Relaxed crystal structures

Y3Ge6N11 (P4bm), relaxed in r2SCANh:
{"group": "P4bm", "cell": {"a": 10.241, "c": 5.094}, "sites": [["Y", "2a", 0, 0, 0], ["Y", "4c", 0.1827, 0.6827, 0.007], ["Ge", "4c", 0.379, 0.879, 0.0792], ["Ge", "8d", 0.08, 0.207, 0.5626], ["N", "2b", 0.5, 0, 0.1314], ["N", "4c", 0.35, 0.85, 0.7265], ["N", "8d", 0.0794, 0.8166, 0.7076], ["N", "8d", 0.0856, 0.2127, 0.2031]]}

CdGeN2 (Pna21), relaxed in r2SCANh:
{"group": "Pna2_1", "cell": {"a": 5.598, "b": 6.874, "c": 5.408}, "sites": [["Cd", "4a", 0.0788, 0.6237, 0.989], ["Ge", "4a", 0.0663, 0.1255, -0.0076], ["N", "4a", 0.0474, 0.0925, 0.3325], ["N", "4a", 0.1144, 0.6578, 0.4046]]}

Zn2SnGeN4 (Pc), relaxed in r2SCANh:
{"group": "Pn", "cell": {"a": 6.559, "b": 5.64, "c": 5.316, "beta": 90.07}, "sites": [["Zn", "2a", 0.625, 0.8414, 0], ["Zn", "2a", 0.3755, 0.6753, 0.501], ["Ge", "2a", 0.1242, 0.8312, 0.0016], ["Sn", "2a", 0.873, 0.6678, 0.5009], ["N", "2a", 0.125, 0.8254, 0.3506], ["N", "2a", 0.8905, 0.6757, 0.8889], ["N", "2a", 0.6239, 0.8592, 0.3845], ["N", "2a", 0.3581, 0.6783, 0.8854]]}

MgIn2GeN4 (Pc), relaxed in r2SCANh:
{"group": "Pn", "cell": {"a": 6.72, "b": 5.865, "c": 5.445, "beta": 89.88}, "sites": [["In", "2a", 0.625, 0.8458, 0], ["In", "2a", 0.3773, 0.6653, 0.5002], ["Ge", "2a", 0.1255, 0.8291, 0.0037], ["Mg", "2a", 0.8738, 0.6715, 0.4993], ["N", "2a", 0.1203, 0.8196, 0.3444], ["N", "2a", 0.899, 0.6822, 0.8824], ["N", "2a", 0.6308, 0.8686, 0.3972], ["N", "2a", 0.352, 0.6715, 0.897]]}

MgAl2GeAs4 (I-4), relaxed in r2SCANh:
{"group": "I-4", "cell": {"a": 5.725, "c": 11.502}, "sites": [["Al", "2a", 0, 0, 0], ["Al", "2c", 0, 0.5, 0.25], ["Mg", "2d", 0, 0.5, 0.75], ["Ge", "2b", 0, 0, 0.5], ["As", "8g", 0.244, 0.2611, 0.1222]]}

CdInGaGeN4 (Pc), relaxed in r2SCANh:
{"group": "Pn", "cell": {"a": 6.73, "b": 5.738, "c": 5.427, "beta": 90.09}, "sites": [["In", "2a", 0.625, 0.8405, 0], ["Cd", "2a", 0.378, 0.6634, 0.4998], ["Ge", "2a", 0.1269, 0.8256, 0.0026], ["Ga", "2a", 0.8753, 0.6781, 0.5013], ["N", "2a", 0.1017, 0.8179, 0.3431], ["N", "2a", 0.9, 0.7027, 0.8577], ["N", "2a", 0.651, 0.8664, 0.3963], ["N", "2a", 0.3525, 0.6511, 0.9162]]}

CuGe2N3 (Cmc21), relaxed in r2SCANh:
{"group": "Cmc2_1", "cell": {"a": 9.504, "b": 5.492, "c": 5.129}, "sites": [["Cu", "4a", 0, 0.3478, 0], ["Ge", "8b", 0.1651, 0.8353, -0.0086], ["N", "8b", 0.1879, 0.852, 0.3537], ["N", "4a", 0, 0.2945, 0.3917]]}

Zn2SnGeN4 (I-4), relaxed in r2SCANh:
{"group": "I-4", "cell": {"a": 4.637, "c": 9.137}, "sites": [["Zn", "2a", 0, 0, 0], ["Zn", "2c", 0, 0.5, 0.25], ["Sn", "2d", 0, 0.5, 0.75], ["Ge", "2b", 0, 0, 0.5], ["N", "8g", 0.2659, 0.2692, 0.1174]]}

LiInSnGeN4 (Pc), relaxed in r2SCANh:
{"group": "Pn", "cell": {"a": 6.675, "b": 5.779, "c": 5.389, "beta": 90.29}, "sites": [["In", "2a", 0.625, 0.8449, 0], ["Li", "2a", 0.3759, 0.6711, 0.4978], ["Ge", "2a", 0.1257, 0.8276, 0.0041], ["Sn", "2a", 0.8736, 0.6643, 0.5011], ["N", "2a", 0.1209, 0.8141, 0.3476], ["N", "2a", 0.898, 0.6812, 0.8823], ["N", "2a", 0.6307, 0.8645, 0.4003], ["N", "2a", 0.3518, 0.672, 0.8887]]}

MgZnIn4Ge2N8 (P1), relaxed in r2SCANh:
{"group": "P1", "cell": {"a": 6.704, "b": 5.84, "c": 5.442, "alpha": 89.96, "beta": 89.91, "gamma": 89.99}, "sites": [["In", "1a", 0.625, 0.8458, 0], ["In", "1a", 0.1275, 0.1549, 0.4988], ["In", "1a", 0.3789, 0.6634, 0.4998], ["In", "1a", 0.879, 0.3354, -0.0006], ["Ge", "1a", 0.128, 0.8279, 0.004], ["Ge", "1a", 0.6262, 0.1711, 0.5013], ["Mg", "1a", 0.8754, 0.6717, 0.4988], ["Zn", "1a", 0.3754, 0.3271, 1.0001], ["N", "1a", 0.1223, 0.8193, 0.344], ["N", "1a", 0.6191, 0.1823, 0.8431], ["N", "1a", 0.9003, 0.6839, 0.8815], ["N", "1a", 0.4, 0.3174, 0.3771], ["N", "1a", 0.632, 0.8679, 0.3965], ["N", "1a", 0.1342, 0.1322, 0.8961], ["N", "1a", 0.354, 0.6675, 0.8966], ["N", "1a", 0.8535, 0.3282, 0.3959]]}

MgZnIn4Ge2N8 (Pm), relaxed in r2SCANh:
{"group": "Pm", "cell": {"a": 5.803, "b": 6.774, "c": 5.441, "beta": 90.14}, "sites": [["In", "2c", 0.333, 0.2506, 0], ["In", "2c", 0.6857, 0.2467, 0.4996], ["Zn", "1a", 0.8529, 0, -0.001], ["Mg", "1b", 0.1669, 0.5, 0.4977], ["Ge", "1a", 0.18, 0, 0.4997], ["Ge", "1b", 0.8386, 0.5, 0.003], ["N", "1a", 0.8818, 0, 0.3743], ["N", "1b", 0.1369, 0.5, 0.8804], ["N", "1a", 0.1717, 0, 0.8413], ["N", "1b", 0.8411, 0.5, 0.3433], ["N", "2c", 0.3277, 0.2308, 0.3967], ["N", "2c", 0.6915, 0.2673, 0.8967]]}

Zn2SnGeN4 (Pmn21), relaxed in r2SCANh:
{"group": "Pmn2_1", "cell": {"a": 6.472, "b": 5.693, "c": 5.319}, "sites": [["Zn", "4b", 0.2509, 0.3342, 0], ["Sn", "2a", 0, 0.8413, 0.0005], ["Ge", "2a", 0, 0.1717, 0.5018], ["N", "2a", 0, 0.8615, 0.3881], ["N", "2a", 0, 0.1732, 0.8505], ["N", "4b", 0.2341, 0.3275, 0.3843]]}

MgZnIn4Ge2N8 (Pc), relaxed in r2SCANh:
{"group": "Pc", "cell": {"a": 8.628, "b": 5.84, "c": 8.642, "beta": 101.85}, "sites": [["In", "2a", 0.6875, 0.846, 0.3125], ["In", "2a", 0.1877, 0.8449, 0.8133], ["In", "2a", 0.0629, 0.663, 0.4388], ["In", "2a", 0.56, 0.6648, 0.9399], ["Ge", "2a", 0.9397, 0.8289, 0.0639], ["Ge", "2a", 0.438, 0.8279, 0.566], ["Mg", "2a", 0.8124, 0.6712, 0.6862], ["Zn", "2a", 0.3139, 0.6733, 0.1889], ["N", "2a", 0.1138, 0.8184, 0.2317], ["N", "2a", 0.6112, 0.8184, 0.7327], ["N", "2a", 0.9905, 0.683, 0.8892], ["N", "2a", 0.4906, 0.6836, 0.3904], ["N", "2a", 0.8839, 0.8678, 0.5136], ["N", "2a", 0.3814, 0.868, 0.0159], ["N", "2a", 0.2723, 0.667, 0.626], ["N", "2a", 0.7723, 0.6723, 0.1241]]}

MgZnIn4Ge2N8 (P-4), relaxed in r2SCANh:
{"group": "P-4", "cell": {"a": 4.744, "c": 9.457}, "sites": [["In", "1a", 0, 0, 0], ["In", "1d", 0.5, 0.5, 0.5], ["In", "2g", 0, 0.5, 0.2484], ["Ge", "2g", 0, 0.5, 0.7512], ["Mg", "1b", 0, 0, 0.5], ["Zn", "1c", 0.5, 0.5, 0], ["N", "4h", 0.2842, 0.2323, 0.1311], ["N", "4h", 0.7836, 0.7308, 0.6334]]}
